Relaxed structures from a DFT study of interstitial H near the interface of Al2O3 on Al0.25Ga0.75N(0001)

They can include metastable forms and reference structures, such as a clean host or a free molecule. Learned potentials proposed many of the starting structures, and made any amorphous part.

A periodic cell (Al71Ga56H5N75O79, net moment 1 μB), relaxed in r2SCAN:
286
Lattice="11.4785 0 0 -0.4415 11.47 0 -0.3357 -0.4538 23.5157" pbc="T T T"
N 3.485 0.885 0.006
N 5.57 3.179 0.019
N 8.716 2.396 0.142
N 2.522 4.002 0.125
N 10.943 4.79 0.138
N 7.836 5.493 0.059
N 0.794 10.089 0.059
N 0.349 1.682 0.192
N 4.704 6.292 0.194
N 6.91 8.598 0.18
N 6.528 0.165 0.311
N 1.729 7.081 0.281
N 10.027 7.848 0.341
N 3.944 9.33 0.26
N 9.104 10.924 0.328
Al 5.167 1.458 0.724
Ga 2.173 2.177 0.727
Ga 7.343 3.717 0.689
Ga 10.467 2.998 0.761
Ga 4.317 4.465 0.77
Ga 1.216 5.256 0.822
Ga 9.56 6.001 0.825
Ga 6.532 6.766 0.782
Ga 2.557 10.625 0.765
Ga 10.949 11.34 0.809
Al 8.274 0.721 0.881
Al 3.479 7.573 0.85
Ga 0.347 8.352 0.86
Ga 8.654 9.098 0.911
Al 5.659 9.84 0.867
N 5.163 1.395 2.664
N 2.146 2.168 2.697
N 10.507 2.967 2.707
N 7.388 3.727 2.681
N 4.309 4.491 2.722
N 6.514 6.8 2.732
N 3.39 7.559 2.733
N 5.653 9.894 2.747
N 2.544 10.67 2.72
N 10.94 11.372 2.748
N 8.23 0.685 2.756
N 1.232 5.305 2.765
N 9.601 6.014 2.77
N 0.386 8.307 2.796
N 8.714 9.094 2.821
Al 6.494 0.185 3.34
Al 3.436 0.933 3.336
Ga 5.631 3.194 3.321
Ga 2.542 3.975 3.347
Ga 3.861 9.364 3.35
Ga 0.359 1.698 3.357
Ga 8.725 2.476 3.356
Ga 10.941 4.745 3.385
Ga 7.82 5.502 3.362
Ga 4.744 6.283 3.356
Al 1.676 7.046 3.381
Ga 10.06 7.809 3.387
Ga 6.942 8.58 3.41
Ga 0.8 10.116 3.399
Ga 9.155 10.895 3.395
N 6.516 0.178 5.238
N 3.402 0.896 5.252
N 0.309 1.723 5.314
N 8.779 2.478 5.312
N 5.642 3.215 5.278
N 2.542 3.976 5.298
N 10.922 4.705 5.343
N 7.804 5.546 5.314
N 4.791 6.315 5.312
N 1.66 7.036 5.276
N 10.029 7.841 5.337
N 3.834 9.386 5.299
N 0.821 10.128 5.344
N 9.167 10.839 5.346
N 6.984 8.561 5.358
Ga 8.28 0.682 5.922
Ga 5.174 1.43 5.899
Ga 2.096 2.192 5.943
Al 10.499 2.957 5.946
Ga 7.412 3.734 5.917
Ga 4.317 4.506 5.892
Ga 1.219 5.254 5.95
Ga 9.601 6.027 5.919
Al 6.524 6.807 5.911
Ga 3.423 7.58 5.919
Ga 0.344 8.327 5.938
Al 8.729 9.088 5.93
Ga 5.627 9.868 5.912
Al 2.548 10.632 5.921
Ga 11.384 -0.081 5.959
N 4.271 4.495 7.838
N 6.529 6.81 7.8
N 8.749 9.103 7.828
N 2.568 10.606 7.822
N -0.058 -0.047 7.92
N 8.283 0.709 7.881
N 5.165 1.448 7.852
N 2.061 2.229 7.928
N 10.494 2.903 7.859
N 7.441 3.702 7.873
N 1.251 5.224 7.93
N 9.616 6.016 7.864
N 3.428 7.623 7.876
N 0.347 8.317 7.891
N 5.581 9.875 7.862
Ga 5.634 3.237 8.436
Ga 4.756 6.3 8.413
Ga 6.958 8.621 8.438
Ga 6.505 0.189 8.493
Ga 3.403 0.919 8.497
Al 0.33 1.693 8.533
Al 8.746 2.447 8.459
Al 2.573 3.972 8.476
Ga 10.904 4.72 8.497
Ga 7.838 5.528 8.463
Ga 1.674 7.049 8.51
Ga 10.055 7.798 8.499
Al 3.855 9.378 8.467
Ga 0.808 10.098 8.529
Ga 9.193 10.892 8.492
N 8.773 2.462 10.349
N 4.766 6.279 10.34
N 5.618 3.272 10.382
N 2.658 3.981 10.399
N 7.81 5.546 10.418
N 6.934 8.702 10.38
N 3.856 9.413 10.369
N 9.216 10.895 10.442
N 6.469 0.197 10.456
N 3.39 0.883 10.474
N 0.309 1.692 10.494
N 10.864 4.696 10.476
N 1.685 7.018 10.502
N 10.058 7.772 10.454
N 0.853 10.053 10.502
Ga 7.42 3.724 10.915
Ga 1.222 5.185 10.891
Ga 5.148 1.507 11.009
Ga 2.107 2.213 11.019
Al 10.45 2.93 11.03
Al 4.392 4.559 10.976
Ga 6.5 6.872 10.951
Ga 3.488 7.598 10.962
Ga 8.746 9.121 10.978
Al 5.592 9.912 10.991
Ga 8.278 0.682 11.069
Ga 0.338 8.267 11.132
Al 2.558 10.599 11.104
Ga -0.059 -0.174 11.167
Ga 9.538 6.022 11.155
H 8.273 0.683 12.604
O 4.753 4.749 12.749
O 1.086 4.928 12.74
O 6.564 7.353 12.731
O 5.322 9.919 12.739
O 4.82 2.01 12.848
O 7.394 3.429 12.771
O 3.862 7.488 12.779
O 9.046 9.007 12.819
O 10.423 2.95 12.871
O 2.589 10.794 12.904
O 1.95 2.356 12.98
O 8.975 6.157 13.003
O -0.254 10.752 12.992
O 0.223 7.902 13.051
Al 8.118 7.702 13.531
Al 0.583 3.401 13.582
Al 5.747 3.399 13.622
Al 0.834 6.375 13.736
Al 5.291 8.312 13.689
Al 8.795 2.902 13.795
Al 4.008 6.03 13.762
Al 4.161 10.754 13.847
Al 10.563 9.231 13.913
Al 3.414 2.126 13.965
Al 1.155 11.174 14.159
O 8.725 1.314 14.63
O 2.412 6.134 14.609
O -0.379 5.614 14.709
Al 9.318 5.795 14.748
O 5.576 0.409 14.827
O 6.921 8.577 14.761
O 4.223 3.487 14.855
O 5.079 6.753 14.931
O 4.214 9.309 14.878
O 3.143 0.668 14.988
O 0.463 0.828 15.045
O 9.481 7.663 15.006
O 6.793 2.95 15.088
O 9.168 4.019 15.11
O 0.754 9.695 15.127
O 9.483 10.206 15.133
Al 10.189 0.458 15.244
O 0.748 3.363 15.338
Al 7.076 1.104 15.44
O 7.549 5.865 15.586
Al 7.979 9.571 15.82
Al 6.478 7.241 16.011
Al 7.531 4.16 16.236
Al -0.282 4.629 16.224
Al 4.53 0.752 16.364
Al 2.492 6.318 16.352
O 7.274 11.042 16.406
Al 0.55 1.922 16.556
Al 4.41 3.826 16.6
Al 4 9.028 16.569
O 2.462 8.062 16.71
O 10.316 1.264 16.783
Al 1.002 9.189 16.768
O 9.817 5.776 16.925
O 0.884 5.865 16.92
Al 9.536 7.525 16.899
O 6.163 1.368 17.038
O 7.922 8.235 17.014
O 3.815 2.254 17.14
H 0.346 6.596 17.231
O 5.269 7.927 17.219
O 5.968 4.403 17.265
O 3.332 5.097 17.262
O 10.881 8.636 17.314
O 3.95 10.661 17.299
O -0.223 3.395 17.538
O 8.541 3.731 17.684
Al 7.165 0.308 17.939
O 1.507 1.313 17.976
Al 9.628 2.376 17.963
O 1.577 9.816 18.356
Al 9.089 5.273 18.613
O 8.494 1.119 18.656
Al 3.272 2.241 18.826
O 9.7 7.187 18.968
Al 5.057 7.583 18.953
Al 10.259 9.154 19.011
Al 1.512 -0.079 19.101
Al 5.886 4.551 19.098
O 5.9 10.714 19.082
O -0.636 10.888 19.143
O 2.093 3.603 19.175
Al 2.914 5.222 19.249
O 3.731 8.736 19.236
O 8.675 10.02 19.185
Al 4.084 10.579 19.226
Al 0.273 3.383 19.336
O 4.63 5.923 19.303
O 1.654 6.575 19.326
O 3.391 0.529 19.468
O 10.582 2.05 19.483
O 4.774 3.193 19.529
O 10.665 4.88 19.489
Al 1.946 8.379 19.537
Al 9.854 0.373 19.556
O 7.532 5.134 19.588
Al 7.105 9.602 19.712
Al -0.201 6.597 19.797
O 6.494 8.009 19.792
O 0.138 8.442 19.988
O 1.57 -0.346 21.008
O 6.711 2.004 21.198
O 0.541 3.544 21.214
O 3.021 5.047 21.163
O 3.977 10.53 21.183
O 9.288 0.519 21.277
O 3.381 2.209 21.414
Al 5.217 2.845 21.436
O 5.779 4.681 21.394
O 2.059 8.587 21.35
O 8.936 3.765 21.466
Al 7.583 5.046 21.537
O 10.8 6.28 21.512
O 7.221 9.678 21.483
Al 3.168 0.379 21.553
O 8.001 6.844 21.609
O 4.811 7.562 21.579
O 9.999 9.192 21.607
Al 0.471 9.518 21.641
Al 8.328 2.032 21.765
Al 2.226 3.561 21.771
Al 10.586 4.45 21.765
Al 4.452 5.816 21.849
Al 6.612 7.996 21.758
Al 3.671 8.928 21.922
Al 9.599 7.465 22.04
Al 8.731 10.395 22.03
H 0.006 1.205 22.686
H 6.223 -0.309 22.801
H 1.359 6.646 22.777

A periodic cell (Al71Ga56H5N75O79, charge -1), relaxed in r2SCAN:
286
Lattice="11.4785 0 0 -0.4415 11.47 0 -0.3357 -0.4538 23.5157" pbc="T T T"
N 3.484 0.882 0.007
N 5.57 3.168 0.031
N 0.799 10.077 0.048
N 8.719 2.389 0.149
N 2.523 3.996 0.108
N 10.948 4.778 0.122
N 7.839 5.48 0.061
N 0.352 1.672 0.189
N 4.703 6.28 0.176
N 6.916 8.585 0.18
N 3.938 9.32 0.227
N 6.53 0.156 0.307
N 1.728 7.071 0.269
N 10.036 7.829 0.325
N 9.108 10.914 0.322
Al 5.167 1.448 0.719
Ga 2.178 2.173 0.713
Ga 7.343 3.707 0.684
Ga 2.562 10.614 0.744
Ga 10.471 2.989 0.752
Ga 4.317 4.46 0.754
Ga 1.22 5.247 0.805
Ga 9.565 5.988 0.809
Ga 6.529 6.754 0.765
Al 3.483 7.567 0.827
Ga 0.351 8.345 0.845
Al 5.654 9.827 0.843
Ga 10.955 11.326 0.794
Al 8.278 0.708 0.874
Ga 8.662 9.084 0.893
N 5.167 1.385 2.663
N 2.15 2.163 2.689
N 10.513 2.959 2.702
N 7.394 3.717 2.681
N 4.312 4.484 2.715
N 6.518 6.789 2.722
N 3.396 7.551 2.718
N 5.655 9.884 2.732
N 2.549 10.661 2.709
N 10.947 11.363 2.739
N 8.236 0.674 2.752
N 1.237 5.297 2.754
N 9.609 6.003 2.759
N 0.392 8.298 2.786
N 8.722 9.082 2.809
Al 6.498 0.174 3.333
Al 3.439 0.924 3.329
Ga 8.731 2.466 3.35
Ga 5.633 3.186 3.316
Ga 2.547 3.968 3.34
Ga 4.749 6.276 3.347
Ga 3.865 9.356 3.34
Ga 0.366 1.689 3.351
Ga 10.948 4.737 3.379
Ga 7.827 5.494 3.353
Al 1.683 7.038 3.37
Ga 10.067 7.798 3.378
Ga 6.947 8.571 3.396
Ga 0.808 10.107 3.391
Ga 9.163 10.883 3.387
N 6.523 0.17 5.231
N 3.406 0.89 5.244
N 0.318 1.716 5.307
N 8.788 2.47 5.304
N 5.646 3.208 5.271
N 2.547 3.971 5.288
N 10.932 4.698 5.335
N 7.814 5.538 5.304
N 4.798 6.308 5.303
N 1.671 7.03 5.267
N 10.04 7.829 5.327
N 6.992 8.553 5.347
N 3.842 9.38 5.29
N 0.831 10.12 5.336
N 9.178 10.831 5.338
Ga 8.289 0.674 5.919
Ga 5.178 1.422 5.898
Ga 2.104 2.188 5.949
Al 10.51 2.951 5.947
Ga 7.419 3.726 5.914
Ga 4.321 4.501 5.894
Ga 9.61 6.017 5.922
Al 6.534 6.797 5.909
Ga 3.434 7.575 5.919
Ga 0.353 8.32 5.936
Al 8.739 9.077 5.925
Ga 5.635 9.859 5.912
Al 2.557 10.627 5.925
Ga -0.082 -0.087 5.961
Ga 1.229 5.25 5.952
N 5.168 1.438 7.841
N 4.274 4.492 7.831
N 6.545 6.797 7.794
N 8.765 9.088 7.817
N 2.58 10.603 7.821
N -0.043 -0.052 7.916
N 8.298 0.702 7.871
N 2.071 2.233 7.921
N 10.509 2.899 7.854
N 7.451 3.693 7.86
N 1.263 5.226 7.92
N 9.629 6.003 7.861
N 3.446 7.62 7.868
N 0.359 8.311 7.88
N 5.594 9.865 7.856
Ga 5.638 3.228 8.437
Ga 4.77 6.293 8.426
Ga 6.974 8.608 8.44
Ga 6.514 0.187 8.496
Ga 3.405 0.922 8.523
Al 0.347 1.692 8.549
Al 8.76 2.444 8.464
Al 2.577 3.975 8.502
Ga 10.925 4.714 8.514
Ga 7.852 5.511 8.476
Ga 1.691 7.051 8.518
Ga 10.071 7.784 8.51
Al 3.865 9.375 8.482
Ga 0.824 10.089 8.542
Ga 9.205 10.878 8.49
N 8.789 2.463 10.345
N 4.788 6.273 10.343
N 6.488 0.191 10.44
N 5.617 3.266 10.353
N 2.654 4.002 10.413
N 7.832 5.521 10.422
N 6.957 8.686 10.37
N 3.868 9.415 10.381
N 9.23 10.875 10.429
N 3.376 0.893 10.477
N 0.326 1.694 10.491
N 10.9 4.687 10.474
N 1.714 7.044 10.478
N 10.079 7.745 10.452
N 0.867 10.043 10.5
Ga 7.404 3.701 10.94
Al 4.401 4.546 10.992
Ga 1.245 5.234 10.959
Ga 6.528 6.852 10.97
Ga 3.514 7.592 10.998
Ga 8.769 9.099 10.995
Al 5.619 9.903 10.981
Ga -0.042 -0.162 11.147
Ga 8.294 0.675 11.054
Ga 5.153 1.502 11.059
Ga 2.121 2.243 11.116
Al 10.47 2.928 11.051
Al 2.563 10.614 11.132
Ga 9.569 5.986 11.177
Ga 0.356 8.252 11.168
H 8.358 0.672 12.588
O 4.763 4.706 12.743
O 6.665 7.336 12.731
O 5.381 9.9 12.724
O 4.85 1.872 12.825
O 7.322 3.346 12.765
O 1.031 5.175 12.77
O 3.927 7.441 12.793
O 9.114 8.963 12.813
O 10.377 3.001 12.877
O -0.228 10.805 12.947
O 2.603 10.81 12.935
O 1.815 2.555 12.974
O 9.057 6.058 13.015
O 0.235 7.939 13.057
Al 5.601 3.255 13.618
Al 8.228 7.639 13.566
Al 8.733 2.836 13.739
Al 0.454 3.698 13.664
Al 5.357 8.276 13.704
Al 4.06 5.975 13.818
Al 4.209 10.76 13.786
Al 10.651 9.293 13.885
Al 0.82 6.521 14.047
Al 1.594 -0.23 14.178
Al 2.744 2.487 14.509
O 8.634 1.275 14.636
O -0.33 5.11 14.692
O 2.51 5.989 14.652
Al 9.336 5.638 14.805
O 6.985 8.565 14.755
O 4.249 9.308 14.844
O 5.483 0.375 14.886
O 4.111 3.594 14.877
O 5.182 6.757 14.909
O 0.342 0.856 14.993
O 9.526 7.501 14.976
O 2.948 0.808 15.112
O 6.617 2.9 15.114
O 8.969 3.913 15.075
O 0.727 9.768 15.079
O 9.463 10.175 15.085
Al 10.107 0.433 15.252
O 1.245 3.202 15.34
Al 6.985 1.093 15.457
O 7.577 5.834 15.67
O 0.665 7.196 15.756
Al 7.992 9.562 15.842
Al 6.543 7.244 16.026
Al 7.455 4.109 16.205
Al 4.453 0.776 16.363
Al -0.096 4.753 16.427
Al 2.24 6.38 16.359
O 7.256 11.024 16.422
Al 0.557 1.835 16.544
Al 4.055 9.043 16.544
Al 4.346 3.94 16.612
Al 0.933 8.839 16.558
O 10.289 1.188 16.815
Al 9.643 7.495 16.849
O 9.926 5.721 16.876
O 2.632 8.056 16.851
O 7.999 8.201 16.991
O 6.114 1.346 17.075
O 3.797 2.329 17.138
H 1.121 5.369 17.188
O 5.357 7.981 17.226
O 5.928 4.418 17.282
O 3.289 5.214 17.301
O 10.75 8.801 17.302
O 3.949 10.669 17.308
O -0.211 3.316 17.441
O 8.517 3.732 17.663
Al 7.135 0.293 17.946
Al 9.585 2.361 17.924
O 1.508 1.3 17.991
O 1.527 9.752 18.31
Al 9.085 5.263 18.577
O 8.453 1.123 18.67
Al 3.271 2.239 18.822
O 9.682 7.088 18.902
Al 5.062 7.586 18.926
Al 1.527 -0.143 19.047
Al 10.279 9.24 18.953
Al 5.88 4.546 19.096
O 5.896 10.697 19.103
O 2.095 3.602 19.175
Al 2.9 5.25 19.186
O 1.608 6.571 19.231
O 8.676 10.036 19.218
Al 4.079 10.564 19.206
O -0.638 10.938 19.203
Al 0.282 3.338 19.3
O 4.638 5.928 19.345
O 3.751 8.732 19.306
O 10.689 4.83 19.429
Al 1.925 8.381 19.448
O 3.397 0.522 19.463
O 10.537 2.075 19.452
O 4.783 3.177 19.55
Al 9.832 0.397 19.555
O 7.532 5.105 19.595
Al -0.227 6.582 19.72
Al 7.105 9.587 19.712
O 6.494 7.994 19.804
O 0.083 8.424 19.961
O 1.587 -0.378 21.006
O 2.991 5.063 21.145
O 6.706 1.982 21.226
O 0.534 3.498 21.202
O 3.975 10.533 21.197
O 9.293 0.525 21.291
O 2.033 8.542 21.307
O 3.38 2.202 21.419
Al 5.214 2.834 21.42
O 5.778 4.663 21.412
Al 3.165 0.366 21.533
O 8.935 3.751 21.469
Al 7.583 5.033 21.516
O 10.787 6.247 21.461
O 7.223 9.668 21.489
O 8.002 6.829 21.613
O 4.82 7.553 21.602
O 10.004 9.179 21.635
Al 0.468 9.491 21.603
Al 2.224 3.56 21.739
Al 10.591 4.428 21.733
Al 6.612 7.984 21.747
Al 8.327 2.024 21.767
Al 4.446 5.81 21.808
Al 3.651 8.908 21.862
Al 9.611 7.445 22.013
Al 8.737 10.385 22.015
H 0.009 1.197 22.683
H 6.219 -0.315 22.796
H 1.362 6.639 22.764

A periodic cell (Al71Ga56H5N75O79, net moment 1 μB), relaxed in r2SCAN:
286
Lattice="11.4785 0 0 -0.4415 11.47 0 -0.3357 -0.4538 23.5157" pbc="T T T"
N 3.486 0.883 0.017
N 5.573 3.175 0.039
N 2.526 3.997 0.126
N 10.945 4.792 0.12
N 7.839 5.492 0.069
N 0.798 10.088 0.063
N 0.352 1.68 0.199
N 8.719 2.396 0.153
N 4.707 6.288 0.204
N 6.916 8.592 0.188
N 6.531 0.162 0.317
N 1.731 7.079 0.28
N 10.035 7.842 0.333
N 3.943 9.326 0.255
N 9.109 10.919 0.333
Al 5.169 1.456 0.729
Ga 2.177 2.176 0.726
Ga 7.345 3.717 0.69
Ga 10.47 3.003 0.753
Ga 4.319 4.462 0.77
Ga 1.216 5.252 0.809
Ga 9.566 5.997 0.815
Ga 6.535 6.761 0.783
Al 3.482 7.571 0.847
Ga 2.561 10.621 0.762
Ga 10.952 11.337 0.808
Al 8.278 0.718 0.883
Ga 0.35 8.351 0.855
Ga 8.661 9.09 0.905
Al 5.66 9.835 0.861
N 5.165 1.393 2.673
N 2.148 2.168 2.701
N 10.51 2.969 2.707
N 7.392 3.725 2.689
N 4.31 4.49 2.729
N 6.517 6.798 2.738
N 3.392 7.559 2.735
N 5.655 9.892 2.748
N 2.546 10.668 2.723
N 8.234 0.683 2.761
N 1.234 5.304 2.761
N 9.606 6.012 2.768
N 0.389 8.306 2.796
N 8.719 9.091 2.82
N 10.943 11.371 2.751
Al 6.497 0.184 3.342
Al 3.438 0.932 3.338
Ga 5.633 3.193 3.322
Ga 2.543 3.975 3.345
Ga 3.864 9.364 3.349
Ga 0.36 1.698 3.356
Ga 8.729 2.475 3.356
Ga 10.945 4.746 3.382
Ga 7.826 5.501 3.361
Ga 4.747 6.283 3.355
Al 1.678 7.045 3.378
Ga 10.064 7.806 3.385
Ga 6.945 8.579 3.408
Ga 0.803 10.115 3.398
Ga 9.158 10.892 3.394
N 6.518 0.18 5.242
N 3.402 0.898 5.255
N 0.31 1.724 5.314
N 8.781 2.478 5.315
N 5.642 3.215 5.281
N 2.541 3.978 5.298
N 10.925 4.706 5.342
N 7.808 5.545 5.314
N 4.793 6.316 5.312
N 1.663 7.037 5.275
N 10.032 7.839 5.335
N 3.837 9.389 5.301
N 0.823 10.128 5.345
N 9.169 10.84 5.347
N 6.986 8.563 5.359
Ga 8.282 0.682 5.927
Ga 5.173 1.431 5.904
Ga 2.096 2.194 5.947
Al 10.502 2.96 5.95
Ga 7.413 3.734 5.919
Ga 4.317 4.508 5.893
Ga 9.604 6.026 5.922
Al 6.528 6.807 5.912
Ga 3.427 7.583 5.918
Ga 0.345 8.328 5.938
Al 8.732 9.087 5.931
Ga 5.63 9.869 5.917
Al 2.549 10.634 5.927
Ga 11.387 -0.08 5.962
Ga 1.221 5.256 5.952
N 4.271 4.499 7.835
N 6.535 6.81 7.799
N 8.754 9.101 7.827
N 2.569 10.612 7.827
N -0.057 -0.046 7.92
N 8.286 0.71 7.886
N 5.161 1.448 7.855
N 2.059 2.235 7.926
N 10.499 2.909 7.861
N 7.441 3.702 7.872
N 1.253 5.231 7.926
N 9.62 6.014 7.865
N 3.435 7.628 7.87
N 0.348 8.32 7.886
N 5.586 9.879 7.865
Ga 5.63 3.239 8.44
Ga 4.76 6.303 8.416
Ga 6.964 8.621 8.442
Ga 6.503 0.196 8.504
Ga 3.396 0.928 8.513
Al 0.332 1.695 8.543
Al 8.751 2.452 8.466
Al 2.572 3.977 8.485
Ga 10.912 4.724 8.51
Ga 7.842 5.525 8.47
Ga 1.68 7.058 8.508
Ga 10.059 7.795 8.507
Al 3.857 9.383 8.474
Ga 0.809 10.099 8.536
Ga 9.195 10.888 8.499
N 4.772 6.285 10.336
N 8.781 2.47 10.351
N 5.609 3.273 10.377
N 2.654 3.994 10.397
N 7.816 5.538 10.419
N 6.942 8.701 10.377
N 3.858 9.422 10.372
N 9.217 10.889 10.446
N 6.463 0.209 10.467
N 3.367 0.9 10.485
N 0.306 1.691 10.493
N 10.884 4.702 10.482
N 1.698 7.042 10.478
N 10.063 7.762 10.454
N 0.852 10.054 10.501
Ga 7.41 3.718 10.922
Ga 1.239 5.221 10.913
Ga 5.125 1.518 11.032
Al 10.463 2.937 11.049
Al 4.39 4.566 10.984
Ga 6.509 6.867 10.961
Ga 3.498 7.603 10.977
Ga 8.752 9.112 11
Al 5.599 9.911 10.991
Ga 8.283 0.688 11.066
Ga 2.085 2.244 11.07
Ga 0.342 8.264 11.143
Al 2.554 10.608 11.113
Ga -0.057 -0.171 11.177
Ga 9.546 6.01 11.175
H 8.316 0.69 12.6
O 4.765 4.759 12.742
O 1.157 5.057 12.74
O 6.612 7.341 12.729
O 5.348 9.902 12.733
O 7.348 3.364 12.758
O 3.885 7.475 12.781
O 9.077 8.97 12.824
O 4.739 2.027 12.854
O 10.411 2.988 12.873
O 2.601 10.799 12.91
O 1.873 2.465 12.989
O 9.005 6.1 13.006
O 0.231 7.908 13.041
O -0.238 10.757 12.984
Al 5.704 3.384 13.629
Al 8.174 7.65 13.558
Al 0.508 3.619 13.675
Al 5.332 8.286 13.699
Al 8.774 2.845 13.751
Al 4.014 6.019 13.792
Al 4.178 10.728 13.828
Al 0.833 6.433 13.862
Al 10.598 9.225 13.926
Al 3.319 2.191 13.986
Al 1.152 11.193 14.184
O 8.692 1.275 14.625
O -0.373 5.301 14.588
O 2.452 6.115 14.656
O 5.546 0.393 14.821
O 4.16 3.55 14.847
Al 9.324 5.69 14.792
O 6.966 8.56 14.759
O 5.116 6.766 14.919
O 4.244 9.299 14.867
O 3.092 0.72 15
O 9.556 7.577 14.988
O 0.433 0.814 15.056
O 6.688 2.906 15.095
O 9.03 3.938 15.071
O 0.767 9.701 15.118
O 9.486 10.186 15.119
Al 10.169 0.443 15.262
Al 7.046 1.081 15.439
O 0.864 3.343 15.408
O 7.528 5.835 15.558
H 0.491 7.139 15.698
Al 8.006 9.543 15.841
Al 6.513 7.23 16.015
Al 7.498 4.123 16.2
Al -0.139 4.682 16.314
Al 4.509 0.755 16.355
Al 2.424 6.338 16.406
O 7.274 11.011 16.413
Al 0.559 1.913 16.555
Al 4.366 3.854 16.593
Al 4.035 9.031 16.56
O 2.531 8.082 16.745
Al 0.988 9.091 16.741
O 10.311 1.267 16.792
O 9.784 5.691 16.825
O 0.8 6.052 16.894
Al 9.622 7.471 16.905
O 6.151 1.336 17.042
O 7.976 8.177 16.992
O 3.818 2.265 17.137
O 5.938 4.408 17.248
O 5.309 7.939 17.226
O 3.29 5.104 17.308
O 10.805 8.758 17.296
O 3.952 10.661 17.299
O -0.207 3.392 17.56
O 8.502 3.702 17.677
Al 7.162 0.287 17.938
O 1.517 1.314 17.992
Al 9.612 2.374 17.962
O 1.559 9.791 18.346
Al 9.083 5.245 18.567
O 8.483 1.104 18.663
Al 3.263 2.228 18.815
O 9.716 7.11 18.871
Al 5.064 7.578 18.949
Al 10.276 9.203 18.97
Al 1.522 -0.099 19.092
Al 5.887 4.541 19.069
O 5.9 10.7 19.091
O 2.099 3.586 19.213
O 8.68 10.014 19.209
Al 4.085 10.567 19.22
O -0.634 10.916 19.177
Al 0.275 3.356 19.346
Al 2.922 5.214 19.252
O 4.645 5.917 19.319
O 3.739 8.729 19.265
O 1.674 6.555 19.35
O 3.397 0.519 19.472
O 10.557 2.053 19.493
O 4.781 3.185 19.537
O 10.646 4.839 19.501
Al 1.939 8.363 19.517
Al 9.845 0.382 19.57
O 7.528 5.119 19.581
Al -0.192 6.572 19.712
Al 7.107 9.596 19.723
O 6.494 8.003 19.808
O 0.112 8.424 19.955
O 1.578 -0.355 21.016
O 6.705 1.984 21.221
O 0.539 3.519 21.227
O 3.031 5.035 21.178
O 3.98 10.525 21.195
O 9.287 0.518 21.295
O 2.042 8.577 21.343
O 3.393 2.197 21.431
Al 5.217 2.843 21.422
O 5.786 4.67 21.42
O 8.927 3.759 21.475
Al 7.584 5.041 21.518
O 10.809 6.282 21.469
O 7.227 9.671 21.496
Al 3.174 0.37 21.55
O 8.011 6.838 21.61
O 4.815 7.554 21.599
O 10.013 9.19 21.625
Al 0.467 9.51 21.629
Al 10.584 4.457 21.723
Al 8.325 2.029 21.771
Al 2.231 3.549 21.761
Al 6.616 7.988 21.758
Al 4.46 5.807 21.851
Al 3.662 8.916 21.905
Al 9.618 7.455 22.023
Al 8.738 10.388 22.031
H 0.01 1.205 22.693
H 6.224 -0.309 22.807
H 1.36 6.646 22.775
